Relaxed surfaces of ZrAs2O7 (P-1)

Miller indices refer to the conventional cell with roughly a = 7.1 Å, b = 8.8 Å, c = 5.6 Å, alpha = 91.7°, beta = 91.8°, gamma = 70.5°. A slab's termination, or an adsorbate's site, needn't be the most stable one. Unless it was free, the lattice is the bulk crystal's, which may come from another functional.

A (010) slab (8 As, 28 O and 4 Zr atoms), relaxed in r2SCAN:
40
Lattice="5.5848 0 0 -0.2171 7.0479 0 0 0 31.0261" pbc="T T F"
O 2.699 3.79 8.106
O 3.723 6.302 8.669
O 5.537 1.449 9.135
O 5.365 4.234 9.183
As 3.732 4.618 9.162
Zr 1.384 2.964 9.611
As 4.232 0.607 9.741
O 2.786 1.437 9.719
O 2.841 4.319 10.557
O 4.341 6.982 11.231
O 0.857 2.806 11.582
O 2.962 1.6 12.94
As 1.4 2.153 13.024
O 2.272 5.764 13.198
Zr 3.946 6.965 13.269
O 5.145 5.266 13.496
O 0.33 1.025 13.602
As 1.081 5.089 14.145
O 1.412 3.382 14.255
O 3.875 0.088 15.299
O 1.175 5.572 15.727
O 3.638 2.278 16.772
As 3.969 0.571 16.881
O 4.72 4.635 17.424
O 5.49 0.394 17.53
Zr 0.887 5.743 17.757
O 2.561 6.943 17.828
As 3.65 3.507 18.002
O 2.088 4.06 18.086
O 4.194 2.854 19.444
O 0.492 5.726 19.796
O 2.21 1.341 20.469
O 2.264 4.222 21.307
As 0.818 5.052 21.286
Zr 3.666 2.695 21.415
O 5.27 1.425 21.843
As 1.318 1.041 21.864
O 5.098 4.21 21.891
O 1.11 6.406 22.357
O 2.351 1.869 22.92
